Relaxed crystal structures

VSi2 (F222), relaxed in r2SCAN:
{"group": "F222", "cell": {"a": 7.794, "b": 4.504, "c": 17.086}, "sites": [["V", "4a", 0, 0, 0], ["V", "8g", 0, 0, 0.3718], ["V", "4c", 0.25, 0.25, 0.25], ["Si", "8e", 0.3355, 0, 0], ["Si", "16k", 0.3321, -0.0078, 0.3749], ["Si", "8j", 0.5878, 0.25, 0.25]]}

VSi2 (Ccce), relaxed in r2SCAN:
{"group": "Ccce", "origin": 1, "cell": {"a": 7.846, "b": 4.54, "c": 12.622}, "sites": [["V", "4a", 0, 0, 0], ["V", "8h", 0.25, 0.25, 0.1671], ["Si", "8e", 0.3376, 0, 0], ["Si", "16i", 0.5819, 0.2426, 0.1666]]}

VSi2 (F222), relaxed in r2SCAN:
{"group": "F222", "cell": {"a": 7.886, "b": 4.524, "c": 21.008}, "sites": [["V", "4a", 0, 0, 0], ["V", "8h", 0.25, 0.25, 0.0992], ["V", "8g", 0, 0, 0.3004], ["Si", "8e", 0.3383, 0, 0], ["Si", "16k", 0.5885, 0.2519, 0.1001], ["Si", "16k", 0.3315, -0.0059, 0.3]]}

VSi2 (Fddd), relaxed in r2SCAN:
{"group": "Fddd", "origin": 1, "cell": {"a": 7.848, "b": 4.549, "c": 16.789}, "sites": [["V", "16g", 0, 0, 0.1873], ["Si", "32h", 0.3302, -0.0059, 0.1876]]}

Si2B (I41/amd), relaxed in r2SCAN:
{"group": "I4_1/amd", "origin": 1, "cell": {"a": 3.381, "c": 15.431}, "sites": [["B", "4a", 0, 0, 0], ["Si", "8e", 0, 0, 0.3175]]}
